Relaxed crystal structures

Ru3S5F2 (Cmcm), relaxed in r2SCAN+rVV10:
{"group": "Cmcm", "cell": {"a": 6.866, "b": 9.275, "c": 9.798}, "sites": [["Ru", "4c", 0, 0.075, 0.25], ["Ru", "8f", 0, 0.2552, 0.5455], ["S", "4c", 0, 0.8408, 0.25], ["S", "16h", 0.2201, 0.0992, 0.0665], ["F", "8f", 0, 0.3503, 0.1361]]}

Ru3S5F2 (P21/c), relaxed in r2SCAN+rVV10:
{"group": "P2_1/c", "cell": {"a": 18.771, "b": 5.579, "c": 5.599, "beta": 92.13}, "sites": [["Ru", "2a", 0, 0, 0], ["Ru", "4e", 0.1497, 0.5003, 0.0185], ["Ru", "4e", 0.2975, -0.0028, 0.0493], ["Ru", "2b", 0.5, 0, 0], ["S", "4e", 0.0339, 0.6121, 0.8917], ["S", "4e", 0.1161, 0.3873, 0.4019], ["S", "4e", 0.1845, 0.6109, 0.6356], ["S", "4e", 0.2666, 0.1079, 0.6482], ["S", "4e", 0.3313, 0.6132, 0.932], ["F", "4e", 0.4018, 0.1171, 0.9782], ["F", "4e", 0.5205, 0.2128, 0.2819]]}

Ru3S5F2 (Pca21), relaxed in r2SCAN+rVV10:
{"group": "Pca2_1", "cell": {"a": 5.594, "b": 37.292, "c": 5.606}, "sites": [["Ru", "4a", 0.5, 0.0377, -0.0002], ["Ru", "4a", 0, 0.1131, -0.0002], ["Ru", "4a", 0.5002, 0.1885, -0.0005], ["Ru", "4a", -0.0002, 0.2637, 0], ["Ru", "4a", 0.5046, 0.3377, 0.9864], ["Ru", "4a", 0.0007, 0.442, 0.5714], ["S", "4a", 0.3879, 0.0207, 0.3875], ["S", "4a", 0.6121, 0.0546, 0.6121], ["S", "4a", 0.1121, 0.0961, 0.612], ["S", "4a", 0.6121, 0.13, 0.8874], ["S", "4a", 0.388, 0.1715, 0.3876], ["S", "4a", 0.6123, 0.2055, 0.6123], ["S", "4a", 0.113, 0.2468, 0.6125], ["S", "4a", 0.6109, 0.2812, 0.8871], ["S", "4a", 0.3911, 0.3226, 0.3838], ["S", "4a", 0.6108, 0.355, 0.6077], ["F", "4a", 0.0908, 0.3922, 0.5684], ["F", "4a", 0.2021, 0.448, 0.2734], ["F", "4a", 0.7942, 0.4329, 0.8661], ["F", "4a", 0.9275, 0.4894, 0.5778]]}

Ru3S5F2 (R-3), relaxed in r2SCAN+rVV10:
{"group": "R-3", "cell": {"a": 7.85, "c": 64.196}, "sites": [["Ru", "6c", 0, 0, 0.3588], ["Ru", "18f", 0.8328, 0.6632, 0.0253], ["Ru", "6c", 0, 0, 0.0758], ["Ru", "18f", 0.499, -0.0004, 0.0763], ["Ru", "6c", 0, 0, 0.7918], ["Ru", "18f", 0.1641, 0.3269, 0.1271], ["S", "18f", 0.5768, 0.6522, 0.0057], ["S", "6c", 0, 0, 0.6992], ["S", "6c", 0, 0, 0.7344], ["S", "18f", 0.0914, 0.6815, 0.0452], ["S", "18f", 0.241, 0.9832, 0.0562], ["S", "6c", 0, 0, 0.4187], ["S", "6c", 0, 0, 0.4528], ["S", "18f", 0.7587, 0.0147, 0.0956], ["S", "18f", 0.9078, 0.3187, 0.1074], ["S", "6c", 0, 0, 0.1365], ["F", "6c", 0, 0, 0.0207], ["F", "6c", 0, 0, 0.1614], ["F", "18f", 0.4121, 0.3332, 0.139], ["F", "18f", 0.0853, 0.3853, 0.1526]]}

Ru3S5F2 (P21), relaxed in r2SCAN+rVV10:
{"group": "P2_1", "cell": {"a": 18.652, "b": 5.599, "c": 5.604, "beta": 93.54}, "sites": [["Ru", "2a", 0, -0.0002, 0.7499], ["Ru", "2a", 0.1509, 0.5, 0.7816], ["Ru", "2a", 0.1511, -0.0005, 0.2812], ["Ru", "2a", 0.2991, 0.0016, 0.8239], ["Ru", "2a", 0.2991, 0.5048, 0.3161], ["Ru", "2a", 0.4396, 0.4505, 0.8627], ["S", "2a", 0.0337, 0.6121, 0.6444], ["S", "2a", 0.0343, 0.8873, 0.1445], ["S", "2a", 0.1167, 0.3867, 0.1631], ["S", "2a", 0.1171, 0.1116, 0.6615], ["S", "2a", 0.1862, 0.6124, 0.4023], ["S", "2a", 0.1863, 0.8877, 0.9016], ["S", "2a", 0.2695, 0.1103, 0.4191], ["S", "2a", 0.2644, 0.3869, 0.9242], ["S", "2a", 0.3328, 0.6184, 0.7073], ["S", "2a", 0.3367, 0.8964, 0.215], ["F", "2a", 0.4044, 0.1334, 0.7652], ["F", "2a", 0.4008, 0.4059, 0.1751], ["F", "2a", 0.5281, 0.2708, 0.0198], ["F", "2a", 0.485, 0.4892, 0.5857]]}

Ru3S5F2 (Pc), relaxed in r2SCAN+rVV10:
{"group": "Pc", "cell": {"a": 5.609, "b": 37.259, "c": 5.604, "beta": 90.11}, "sites": [["Ru", "2a", 0, 0.0377, 0], ["Ru", "2a", 0.5, 0.0377, 0.5], ["Ru", "2a", 0, 0.1131, 0.5], ["Ru", "2a", 0.5, 0.1131, 0], ["Ru", "2a", 0.0002, 0.1886, -0.0002], ["Ru", "2a", 0.5003, 0.1886, 0.5003], ["Ru", "2a", 0.0006, 0.2639, 0.5003], ["Ru", "2a", 0.5002, 0.264, -0.0002], ["Ru", "2a", 0.0126, 0.3379, 0.0018], ["Ru", "2a", 0.5046, 0.338, 0.5055], ["Ru", "2a", 0.0226, 0.4085, 0.448], ["Ru", "2a", 0.2516, 0.469, 0.9455], ["S", "2a", 0.6123, 0.0208, 0.1122], ["S", "2a", 0.1122, 0.0208, 0.3879], ["S", "2a", 0.8878, 0.0547, 0.6121], ["S", "2a", 0.3877, 0.0547, 0.8878], ["S", "2a", 0.3877, 0.0962, 0.3878], ["S", "2a", 0.8878, 0.0962, 0.1121], ["S", "2a", 0.6123, 0.13, 0.6123], ["S", "2a", 0.1123, 0.1301, 0.8879], ["S", "2a", 0.6122, 0.1716, 0.112], ["S", "2a", 0.1123, 0.1716, 0.3878], ["S", "2a", 0.8875, 0.2054, 0.6125], ["S", "2a", 0.3875, 0.2057, 0.8876], ["S", "2a", 0.3891, 0.2469, 0.3869], ["S", "2a", 0.8873, 0.247, 0.1117], ["S", "2a", 0.6141, 0.2815, 0.6129], ["S", "2a", 0.1134, 0.2816, 0.8879], ["S", "2a", 0.6136, 0.3232, 0.1109], ["S", "2a", 0.1199, 0.3207, 0.3873], ["S", "2a", 0.8888, 0.3549, 0.619], ["S", "2a", 0.3958, 0.3568, 0.8969], ["F", "2a", 0.9319, 0.3904, 0.1337], ["F", "2a", 0.3423, 0.3888, 0.4079], ["F", "2a", 0.1646, 0.4513, 0.2641], ["F", "2a", 0.7368, 0.4307, 0.488], ["F", "2a", 0.1352, 0.4257, 0.7704], ["F", "2a", 0.5445, 0.4477, 0.98], ["F", "2a", 0.9549, 0.4887, 0.9043], ["F", "2a", 0.3578, 0.488, 0.6265]]}

Ru3S5F2 (P21/c), relaxed in r2SCAN+rVV10:
{"group": "P2_1/c", "cell": {"a": 5.597, "b": 37.809, "c": 5.581, "beta": 89.98}, "sites": [["Ru", "2c", 0, 0, 0.5], ["Ru", "2b", 0.5, 0, 0], ["Ru", "4e", 0.0108, 0.0734, 0.0011], ["Ru", "4e", 0.5043, 0.0731, 0.5014], ["Ru", "4e", 0.0445, 0.1436, 0.4423], ["Ru", "4e", 0.0764, 0.2136, 0.8828], ["Ru", "4e", 0.5826, 0.2141, 0.3825], ["S", "4e", 0.614, 0.0176, 0.6122], ["S", "4e", 0.113, 0.0172, 0.8878], ["S", "4e", 0.614, 0.058, 0.1085], ["S", "4e", 0.117, 0.0566, 0.3885], ["S", "4e", 0.8929, 0.0908, 0.6098], ["S", "4e", 0.3896, 0.0899, 0.8869], ["S", "4e", 0.1955, 0.1964, 0.2742], ["S", "4e", 0.6964, 0.1974, -0.0028], ["S", "4e", 0.4717, 0.23, 0.7758], ["S", "4e", 0.9715, 0.2311, 0.4952], ["F", "4e", 0.9348, 0.1255, 0.1272], ["F", "4e", 0.3673, 0.1234, 0.3861], ["F", "4e", 0.1553, 0.1617, 0.7567], ["F", "4e", 0.7227, 0.1641, 0.4995]]}

Ru3S5F2 (P21), relaxed in r2SCAN+rVV10:
{"group": "P2_1", "cell": {"a": 37.078, "b": 5.606, "c": 5.605, "beta": 89.72}, "sites": [["Ru", "2a", 0.0379, 0, -0.0012], ["Ru", "2a", 0.0379, 0.5, 0.4988], ["Ru", "2a", 0.1137, 0.0001, 0.4963], ["Ru", "2a", 0.1137, 0.5, -0.0037], ["Ru", "2a", 0.1895, 0.0002, -0.0063], ["Ru", "2a", 0.1895, 0.5004, 0.4941], ["Ru", "2a", 0.2652, 0.0005, 0.4917], ["Ru", "2a", 0.2653, 0.5, -0.0088], ["Ru", "2a", 0.3396, 0.0124, -0.0093], ["Ru", "2a", 0.3397, 0.5044, 0.4946], ["Ru", "2a", 0.4106, 0.0226, 0.4351], ["Ru", "2a", 0.4695, 0.2801, 0.9262], ["S", "2a", 0.0209, 0.6122, 0.1115], ["S", "2a", 0.0209, 0.1122, 0.3871], ["S", "2a", 0.0549, 0.8878, 0.6104], ["S", "2a", 0.0549, 0.3878, 0.8861], ["S", "2a", 0.0967, 0.3878, 0.3847], ["S", "2a", 0.0967, 0.8878, 0.109], ["S", "2a", 0.1307, 0.6122, 0.608], ["S", "2a", 0.1307, 0.1123, 0.8836], ["S", "2a", 0.1725, 0.6121, 0.1064], ["S", "2a", 0.1725, 0.1123, 0.3821], ["S", "2a", 0.2064, 0.8874, 0.6059], ["S", "2a", 0.2067, 0.3876, 0.8809], ["S", "2a", 0.2481, 0.3891, 0.3789], ["S", "2a", 0.2482, 0.8872, 0.1037], ["S", "2a", 0.283, 0.6141, 0.6034], ["S", "2a", 0.2829, 0.113, 0.8785], ["S", "2a", 0.3248, 0.6133, 0.1002], ["S", "2a", 0.3223, 0.1195, 0.3766], ["S", "2a", 0.3569, 0.888, 0.6067], ["S", "2a", 0.3583, 0.3944, 0.8852], ["F", "2a", 0.3923, 0.9362, 0.1209], ["F", "2a", 0.3907, 0.3438, 0.3993], ["F", "2a", 0.4531, 0.174, 0.2431], ["F", "2a", 0.4333, 0.7359, 0.465], ["F", "2a", 0.429, 0.1224, 0.7569], ["F", "2a", 0.4428, 0.5566, -0.0376], ["F", "2a", 0.4918, -0.055, 0.9026], ["F", "2a", 0.49, 0.353, 0.6404]]}
